Relaxed structures: Al0.75Ga0.25As/AlAs0.9375P0.0625 on Al0.75Ga0.25As(001)

Each layer is strained to the substrate's lattice, and an alloy is one quasirandom cell.

Bulk AlAs0.9375P0.0625, strained in its (001) plane (AlAs0.9375P0.0625), relaxed in r2SCAN+rVV10:
{"group": "P-4m2", "cell": {"a": 8.007, "c": 11.286}, "sites": [["Al", "4j", 0, 0.2447, 0.6217], ["Al", "4j", 0, 0.25, 0.1252], ["Al", "4k", 0.2492, 0.5, 0.874], ["Al", "4k", 0.2497, 0.5, 0.375], ["As", "1a", 0, 0, 0], ["As", "1b", 0.5, 0.5, 0], ["As", "1c", 0.5, 0.5, 0.5], ["As", "2g", 0, 0.5, 0.5003], ["As", "2g", 0, 0.5, 0], ["As", "8l", 0.2489, 0.2492, 0.7488], ["P", "1d", 0, 0, 0.5]]}

A superlattice of the two layers (43 Al, 47 As, 5 Ga and 1 P atoms), relaxed in r2SCAN:
96
Lattice="8.0073 0 0 0 8.0073 0 0 0 33.9175" pbc="T T T"
Al 0 0.005 0.705
Al 4.004 0 0.715
Al 0 3.999 0.702
Ga 4.004 4.003 0.71
As 2 0.001 2.124
As 6.007 0.002 2.124
As 1.997 4.002 2.126
As 6.01 4.002 2.125
Al 2.001 2.001 3.539
Al 6.006 2.001 3.539
Al 2 6.006 3.538
Al 6.007 6.006 3.536
As 4.004 2.002 4.949
As 4.004 6.005 4.947
As 0 2.002 4.952
As 8.006 6.004 4.953
Al 0.002 0.001 6.366
Ga 4.005 0 6.368
Al 0.001 4.002 6.365
Ga 4.004 4.003 6.368
As 2.001 -0.001 7.785
As 2 4.005 7.783
As 6.008 4.007 7.782
As 6.008 8.003 7.783
Al 2.005 2.004 9.193
Ga 6.002 2.003 9.194
Al 2.004 6.004 9.197
Al 6.002 6.004 9.202
As 0.003 2.001 10.61
As 4.001 1.998 10.613
As 0 6.006 10.61
As 4.003 6.009 10.613
Al 8.006 0 12.026
Ga 4.005 4.003 12.026
Al 8.005 4.003 12.023
Al 4.006 8.006 12.033
As 2.001 0.002 13.443
As 6.007 0 13.445
As 1.998 4.003 13.444
As 6.009 4.004 13.445
Al 2.004 2.002 14.86
Al 6.003 2.002 14.86
Al 2.001 6.006 14.856
Al 6.006 6.006 14.858
As 0 2.003 16.272
As 4.003 2.002 16.276
As 0 6.005 16.274
As 4.003 6.006 16.275
Al 0 0.001 17.689
Al 4.003 0 17.691
Al 0 4.003 17.69
Al 4.003 4.004 17.691
As 2 0.002 19.106
As 6.007 0.002 19.106
As 2 4.002 19.107
As 6.007 4.002 19.106
Al 1.998 2.002 20.526
Al 6.009 2.002 20.525
Al 2 6.006 20.519
Al 6.007 6.006 20.518
As 4.004 2.002 21.934
As 0 6.006 21.935
As 4.004 6.006 21.93
As 0 2.002 21.953
Al 4.004 4.005 23.346
Al 4.004 8.006 23.345
Al 0 4.014 23.362
Al 0 7.997 23.362
As 2.01 4.013 24.769
As 5.997 4.013 24.769
As 2.01 7.997 24.769
As 5.997 7.997 24.769
Al 2.005 2.002 26.166
Al 6.002 2.002 26.166
Al 2.045 6.006 26.202
Al 5.962 6.006 26.202
As 0 2.001 27.575
As 4.004 2.002 27.579
As 0 6.006 27.572
P 4.004 6.006 27.575
Al 4.004 4.047 28.947
Al 4.004 7.964 28.947
Al 0 4.007 28.984
Al 0 8.004 28.986
As 2.012 4.012 30.38
As 5.996 4.012 30.38
As 2.013 7.999 30.382
As 5.994 7.999 30.382
Al 2.012 2.003 31.787
Al 5.995 2.003 31.787
Al 2.002 6.004 31.803
Al 6.006 6.004 31.803
As 0 2.001 33.194
As 4.003 1.998 33.212
As 0 6.006 33.215
As 4.004 6.009 33.215
